Relaxed structures from a DFT study of the Σ7 (41-50) twin boundary in WC-type TaN

They can include metastable forms and reference structures, such as a clean host or a free molecule. Learned potentials proposed many of the starting structures, and made any amorphous part.

One form of the boundary (44 N and 44 Ta atoms), relaxed in r2SCAN:
88
Lattice="2.8847 0 0 0 13.4568 0 0 0 24.958" pbc="T T T"
N 0.721 1.012 0.25
Ta 2.164 5.506 0.221
Ta 2.164 2.609 0.767
N 0.721 11.604 0.893
N 0.721 8.752 1.407
Ta 2.164 13.197 1.408
N 0.721 5.841 1.855
Ta 2.164 10.341 2.047
N 0.721 2.936 2.418
Ta 2.164 7.461 2.435
Ta 2.164 4.525 2.922
N 0.721 0.083 3.073
Ta 2.164 1.703 3.56
N 0.721 10.658 3.826
N 0.721 7.793 4.133
Ta 2.164 12.308 4.294
N 0.721 4.822 4.537
Ta 2.164 9.286 4.931
Ta 2.164 6.397 5.017
N 0.721 2.118 5.241
N 0.721 12.781 5.788
Ta 2.164 3.702 5.851
Ta 2.164 0.866 6.308
N 2.164 7.711 6.685
N 2.164 10.456 7.076
Ta 0.721 6.136 7.377
Ta 0.721 8.992 7.658
N 2.164 2.446 7.832
Ta 0.721 11.787 8.121
N 2.164 13.318 8.072
Ta 0.721 1.212 8.844
N 2.164 5.947 8.88
Ta 2.164 3.972 9.244
N 2.164 8.636 9.396
N 2.164 11.463 9.893
Ta 0.721 7.028 9.992
Ta 0.721 9.896 10.463
N 2.164 0.916 10.564
Ta 0.721 12.753 11.052
N 2.164 3.708 11.277
N 2.164 6.641 11.633
Ta 0.721 2.177 11.672
N 2.164 9.564 12.14
Ta 0.721 5.009 12.184
Ta 0.721 7.951 12.7
N 2.164 12.444 12.729
Ta 0.721 10.848 13.246
N 2.164 1.853 13.372
Ta 0.721 0.259 13.887
N 2.164 4.705 13.886
N 2.164 7.616 14.334
Ta 0.721 3.116 14.526
Ta 0.721 5.995 14.914
N 2.164 10.52 14.897
Ta 0.721 8.932 15.401
N 2.164 13.374 15.552
Ta 0.721 11.753 16.039
N 2.164 2.799 16.305
N 2.164 5.664 16.612
Ta 0.721 1.149 16.773
N 2.164 8.634 17.016
Ta 0.721 4.171 17.41
Ta 0.721 7.06 17.496
N 2.164 11.339 17.72
N 2.164 0.676 18.267
Ta 0.721 9.755 18.33
Ta 0.721 12.591 18.787
N 0.721 5.746 19.164
N 0.721 3 19.555
Ta 2.164 7.321 19.856
Ta 2.164 4.465 20.137
N 0.721 11.011 20.311
N 0.721 0.138 20.551
Ta 2.164 1.669 20.6
Ta 2.164 12.245 21.323
N 0.721 7.51 21.359
Ta 0.721 9.484 21.723
N 0.721 4.821 21.875
N 0.721 1.994 22.372
Ta 2.164 6.429 22.471
Ta 2.164 3.561 22.942
N 0.721 12.54 23.043
Ta 2.164 0.704 23.531
N 0.721 9.748 23.756
N 0.721 6.816 24.112
Ta 2.164 11.28 24.151
N 0.721 3.893 24.619
Ta 2.164 8.447 24.663

One form of the boundary (44 N and 44 Ta atoms), relaxed in r2SCAN:
88
Lattice="2.8847 0 0 0 13.4568 0 0 0 25.1686" pbc="T T T"
Ta 1.442 10.244 0.059
N 0 2.866 0.516
Ta 1.442 7.361 0.554
Ta 1.442 4.47 1.072
N 0 13.453 1.13
Ta 1.442 1.602 1.662
N 0 10.558 1.729
N 0 7.705 2.217
Ta 1.442 12.16 2.243
N 0 4.793 2.729
Ta 1.442 9.284 2.862
Ta 1.442 6.422 3.294
N 0 1.937 3.381
N 0 12.58 3.754
Ta 1.442 3.535 3.862
Ta 1.442 0.561 4.434
N 0 9.413 4.472
N 0 6.766 4.941
Ta 0 11.257 5.287
N 0 3.941 5.385
Ta 1.442 8.334 5.638
Ta 1.442 5.417 5.957
N 1.442 1.692 6.437
Ta 0 0.22 6.91
Ta 0 3.148 7.38
N 0 8.557 7.429
N 0 5.571 7.453
N 0 11.678 7.981
Ta 1.442 7.006 8.218
Ta 1.442 10.017 8.444
N 0 1.05 8.847
Ta 1.442 12.861 9.265
N 0 3.747 9.438
Ta 1.442 2.258 9.918
N 0 6.749 9.874
N 0 9.662 10.214
Ta 1.442 5.095 10.389
Ta 1.442 8.066 10.878
N 0 12.501 10.914
Ta 1.442 10.905 11.397
N 0 1.92 11.568
Ta 1.442 0.313 12.065
N 0 4.821 12.058
Ta 1.442 3.213 12.643
N 0 7.714 12.552
Ta 1.442 6.096 13.139
N 0 10.591 13.1
N 0 0.003 13.714
Ta 1.442 8.987 13.656
Ta 1.442 11.855 14.246
N 0 2.899 14.314
Ta 1.442 1.297 14.827
N 0 5.752 14.801
N 0 8.664 15.313
Ta 1.442 4.173 15.447
Ta 1.442 7.035 15.879
N 0 11.519 15.965
N 0 0.876 16.338
Ta 1.442 9.922 16.446
Ta 1.442 12.896 17.018
N 0 4.044 17.056
N 0 6.691 17.525
Ta 0 2.199 17.871
N 0 9.515 17.969
Ta 1.442 5.122 18.222
Ta 1.442 8.04 18.542
N 1.442 11.765 19.022
Ta 0 13.237 19.494
N 0 4.9 20.014
N 0 7.886 20.037
Ta 0 10.308 19.965
N 0 1.779 20.565
Ta 1.442 6.45 20.802
Ta 1.442 3.44 21.028
N 0 12.406 21.431
Ta 1.442 0.596 21.849
N 0 9.71 22.023
N 0 6.708 22.458
Ta 1.442 11.198 22.502
N 0 3.795 22.798
Ta 1.442 8.361 22.974
N 0 0.956 23.498
Ta 1.442 5.39 23.462
Ta 1.442 2.551 23.981
N 0 11.537 24.153
N 0 8.636 24.643
Ta 1.442 13.144 24.649
N 0 5.742 25.137

One form of the boundary (42 N and 42 Ta atoms), relaxed in r2SCAN:
84
Lattice="2.8847 0 0 0 13.4568 0 0 0 23.71" pbc="T T T"
N 0.721 3.522 0.361
Ta 2.164 7.956 0.393
N 0.721 0.611 0.787
Ta 2.164 5.106 1.015
Ta 2.164 2.225 1.375
N 0.721 11.158 1.394
Ta 2.164 12.751 1.87
N 0.721 8.311 2.056
Ta 2.164 9.931 2.547
N 0.721 5.422 2.802
N 0.721 2.562 3.072
Ta 2.164 7.075 3.27
N 0.721 13.046 3.499
Ta 2.164 1.171 3.939
Ta 2.164 4.046 3.891
N 0.721 10.35 4.257
N 0.721 7.545 4.751
Ta 2.164 11.935 4.825
Ta 2.164 9.081 5.289
N 2.164 2.446 5.627
N 2.164 5.179 6.03
Ta 0.721 0.885 6.269
Ta 0.721 3.705 6.608
N 2.164 8.006 7.01
Ta 0.721 6.483 7.082
N 2.164 10.786 7.067
N 2.164 0.364 7.797
Ta 0.721 9.298 7.832
Ta 0.721 12.139 8.128
N 2.164 3.311 8.327
Ta 0.721 1.694 8.881
N 2.164 6.133 8.856
Ta 0.721 4.57 9.416
N 2.164 8.988 9.509
N 2.164 11.865 9.87
Ta 0.721 7.391 10.024
N 2.164 1.332 10.5
Ta 0.721 10.273 10.53
Ta 0.721 13.157 10.987
N 2.164 4.234 11.1
Ta 0.721 2.629 11.608
N 2.164 7.095 11.73
Ta 0.721 5.501 12.248
N 2.164 9.935 12.216
N 2.164 12.846 12.642
Ta 0.721 8.351 12.87
N 2.164 2.298 13.249
Ta 0.721 11.231 13.23
Ta 0.721 0.705 13.725
N 2.164 5.145 13.911
Ta 0.721 3.526 14.402
N 2.164 8.035 14.657
N 2.164 10.895 14.927
Ta 0.721 6.382 15.125
N 2.164 0.411 15.354
Ta 0.721 9.411 15.746
Ta 0.721 12.286 15.794
N 2.164 3.106 16.112
N 2.164 5.911 16.606
Ta 0.721 1.521 16.68
Ta 0.721 4.376 17.144
N 0.721 11.011 17.482
N 0.721 8.278 17.885
Ta 2.164 12.572 18.124
Ta 2.164 9.751 18.463
N 0.721 2.671 18.922
N 0.721 5.45 18.865
Ta 2.164 6.974 18.937
Ta 2.164 4.159 19.687
N 0.721 13.093 19.652
Ta 2.164 1.317 19.983
N 0.721 10.146 20.182
N 0.721 7.324 20.711
Ta 2.164 11.762 20.736
Ta 2.164 8.887 21.271
N 0.721 4.469 21.364
N 0.721 1.592 21.725
Ta 2.164 6.066 21.879
Ta 2.164 3.184 22.385
N 0.721 12.125 22.355
Ta 2.164 0.299 22.842
N 0.721 9.223 22.955
Ta 2.164 10.828 23.463
N 0.721 6.362 23.585

The cleaved cell (44 N and 44 Ta atoms, net moment 1.4 μB), relaxed in r2SCAN:
88
Lattice="2.8847 0 0 0 13.4568 0 0 0 37.958" pbc="T T F"
N 2.164 8.583 6.681
Ta 0.721 7.174 7.078
N 2.164 11.458 7.282
Ta 0.721 9.959 7.596
N 2.164 0.838 7.9
Ta 0.721 12.763 8.201
N 2.164 3.648 8.455
N 2.164 6.573 8.67
Ta 0.721 2.095 8.807
Ta 0.721 4.906 9.296
N 2.164 9.529 9.281
Ta 0.721 7.885 9.794
N 2.164 12.404 9.904
Ta 0.721 10.799 10.389
N 2.164 1.807 10.542
Ta 0.721 0.213 11.05
N 2.164 4.653 11.014
N 2.164 7.557 11.442
Ta 0.721 3.066 11.672
Ta 0.721 5.947 12.028
N 2.164 10.459 12.038
Ta 0.721 8.87 12.522
N 2.164 13.319 12.714
Ta 0.721 11.696 13.179
N 2.164 2.747 13.458
N 2.164 5.609 13.735
Ta 0.721 1.098 13.922
N 2.164 8.573 14.14
Ta 0.721 4.116 14.545
Ta 0.721 6.998 14.623
N 2.164 11.277 14.856
N 2.164 0.621 15.418
Ta 0.721 9.693 15.458
Ta 0.721 12.532 15.922
N 0.721 5.684 16.293
N 0.721 2.941 16.689
Ta 2.164 7.253 16.987
Ta 2.164 4.401 17.272
N 0.721 10.949 17.433
N 0.721 0.077 17.685
Ta 2.164 1.608 17.73
N 0.721 7.435 18.491
Ta 2.164 12.182 18.451
Ta 0.721 9.414 18.838
N 0.721 4.752 19.016
N 0.721 1.934 19.509
Ta 2.164 6.353 19.609
Ta 2.164 3.497 20.089
N 0.721 12.481 20.159
Ta 2.164 0.646 20.662
N 0.721 9.669 20.864
Ta 2.164 11.209 21.247
N 0.721 6.728 21.253
N 0.721 3.83 21.776
Ta 2.164 8.362 21.78
N 0.721 0.957 22.34
Ta 2.164 5.435 22.341
Ta 2.164 2.552 22.881
N 0.721 11.55 22.922
N 0.721 8.652 23.465
Ta 2.164 13.134 23.477
N 0.721 5.767 23.994
Ta 2.164 10.267 24.03
N 0.721 2.887 24.544
Ta 2.164 7.371 24.563
Ta 2.164 4.493 25.089
N 0.721 13.441 25.157
Ta 2.164 1.608 25.659
N 0.721 10.588 25.717
N 0.721 7.662 26.232
Ta 2.164 12.181 26.348
N 0.721 4.823 26.77
Ta 2.164 9.26 26.765
N 0.721 1.994 27.286
Ta 2.164 6.399 27.369
Ta 2.164 3.566 27.842
N 0.721 12.663 27.961
Ta 2.164 0.726 28.401
N 2.164 8.173 28.664
Ta 0.721 9.72 29.256
N 2.164 2.447 29.646
Ta 0.721 7.037 29.938
N 2.164 10.974 30.072
Ta 0.721 12.453 30.231
Ta 2.164 4.389 30.508
Ta 0.721 1.712 30.961
N 2.164 6.301 31.044
N 2.164 0.218 31.277

The cleaved cell (44 N and 44 Ta atoms, net moment 1.2 μB), relaxed in r2SCAN:
88
Lattice="2.8847 0 0 0 13.4568 0 0 0 37.958" pbc="T T F"
N 2.164 2.619 6.617
N 2.164 6.026 7.239
Ta 0.721 1.473 7.323
Ta 2.164 4.22 7.834
N 2.164 8.65 8.009
Ta 0.721 7.072 8.279
N 2.164 11.497 8.607
Ta 0.721 9.896 8.885
N 2.164 0.963 8.967
Ta 0.721 12.731 9.483
N 2.164 3.768 9.808
N 2.164 6.686 10.03
Ta 0.721 2.222 10.141
Ta 0.721 5.084 10.646
N 2.164 9.595 10.597
Ta 0.721 7.988 11.117
N 2.164 12.503 11.194
Ta 0.721 10.895 11.698
N 2.164 1.902 11.834
Ta 0.721 0.312 12.338
N 2.164 4.762 12.353
N 2.164 7.662 12.777
Ta 0.721 3.173 12.991
N 2.164 10.564 13.346
Ta 0.721 6.052 13.369
Ta 0.721 8.971 13.843
N 2.164 13.422 14.003
Ta 0.721 11.798 14.484
N 2.164 2.851 14.767
N 2.164 5.717 15.071
Ta 0.721 1.199 15.223
N 2.164 8.682 15.467
Ta 0.721 4.222 15.871
Ta 0.721 7.11 15.955
N 2.164 11.388 16.164
N 2.164 0.726 16.714
Ta 0.721 9.806 16.778
Ta 0.721 12.644 17.23
N 0.721 5.79 17.622
N 0.721 3.048 18.019
Ta 2.164 7.359 18.316
Ta 2.164 4.511 18.601
N 0.721 11.062 18.744
N 0.721 0.191 18.995
Ta 2.164 1.721 19.058
N 0.721 7.543 19.819
Ta 2.164 12.293 19.763
Ta 0.721 9.524 20.15
N 0.721 4.859 20.345
N 0.721 2.044 20.833
Ta 2.164 6.46 20.937
Ta 2.164 3.606 21.419
N 0.721 12.588 21.47
Ta 2.164 0.756 21.979
N 0.721 9.77 22.176
N 0.721 6.833 22.578
Ta 2.164 11.311 22.557
N 0.721 3.938 23.109
Ta 2.164 8.465 23.098
N 0.721 1.07 23.653
Ta 2.164 5.543 23.674
Ta 2.164 2.666 24.217
N 0.721 11.647 24.228
N 0.721 8.755 24.782
Ta 2.164 13.248 24.768
N 0.721 5.876 25.326
Ta 2.164 10.355 25.347
N 0.721 2.993 25.889
Ta 2.164 7.483 25.888
N 0.721 0.12 26.419
Ta 2.164 4.596 26.436
Ta 2.164 1.721 27.008
N 0.721 10.671 27.012
N 0.721 7.795 27.539
Ta 2.164 12.278 27.54
N 0.721 4.92 28.061
Ta 2.164 9.377 28.163
N 0.721 2.038 28.747
Ta 2.164 6.516 28.658
N 0.721 12.765 28.989
Ta 2.164 3.672 29.239
Ta 2.164 0.641 29.757
Ta 0.721 11.416 30.508
Ta 0.721 8.453 30.734
Ta 0.721 5.546 31.098
N 2.164 9.9 31.05
N 2.164 12.715 31.212
N 2.164 6.978 31.341
